Relaxed crystal structures

BeAl2Te4 (I-42m), relaxed in r2SCAN+rVV10:
{"group": "I-42m", "cell": {"a": 5.875, "c": 11.686}, "sites": [["Be", "2a", 0, 0, 0], ["Al", "4d", 0, 0.5, 0.25], ["Te", "8i", 0.2516, 0.2516, 0.1119]]}

MgIn2Se4 (P21/m), relaxed in r2SCAN+rVV10:
{"group": "P2_1/m", "cell": {"a": 7.092, "b": 4.094, "c": 13.424, "beta": 99.82}, "sites": [["Mg", "2e", 0.0114, 0.25, 0.3073], ["In", "2e", 0.2425, 0.25, -0.0014], ["In", "2e", 0.4737, 0.25, 0.6911], ["Se", "2e", 0.9515, 0.25, 0.1102], ["Se", "2e", 0.5478, 0.25, 0.8924], ["Se", "2e", 0.3703, 0.25, 0.3797], ["Se", "2e", 0.1195, 0.25, 0.6191]]}

MgIn2Se4 (P-1), relaxed in r2SCAN+rVV10:
{"group": "P-1", "cell": {"a": 8.151, "b": 8.148, "c": 13.48, "alpha": 89.99, "beta": 81.26, "gamma": 120.02}, "sites": [["In", "1a", 0, 0, 0], ["In", "1d", 0.5, 0, 0], ["Mg", "1c", 0, 0.5, 0], ["Mg", "1e", 0.5, 0.5, 0], ["Mg", "2i", 0.2339, 0.1163, 0.2958], ["In", "2i", 0.73, 0.1117, 0.3023], ["In", "2i", 0.2395, 0.6207, 0.2962], ["In", "2i", 0.7322, 0.6208, 0.2968], ["Se", "2i", 0.2986, 0.15, 0.1048], ["Se", "2i", 0.8001, 0.1547, 0.1084], ["Se", "2i", 0.2953, 0.6449, 0.1041], ["Se", "2i", 0.7972, 0.645, 0.1045], ["Se", "2i", 0.8775, 0.9378, 0.3815], ["Se", "2i", 0.3685, 0.9374, 0.3813], ["Se", "2i", 0.8737, 0.439, 0.3822], ["Se", "2i", 0.371, 0.433, 0.379]]}
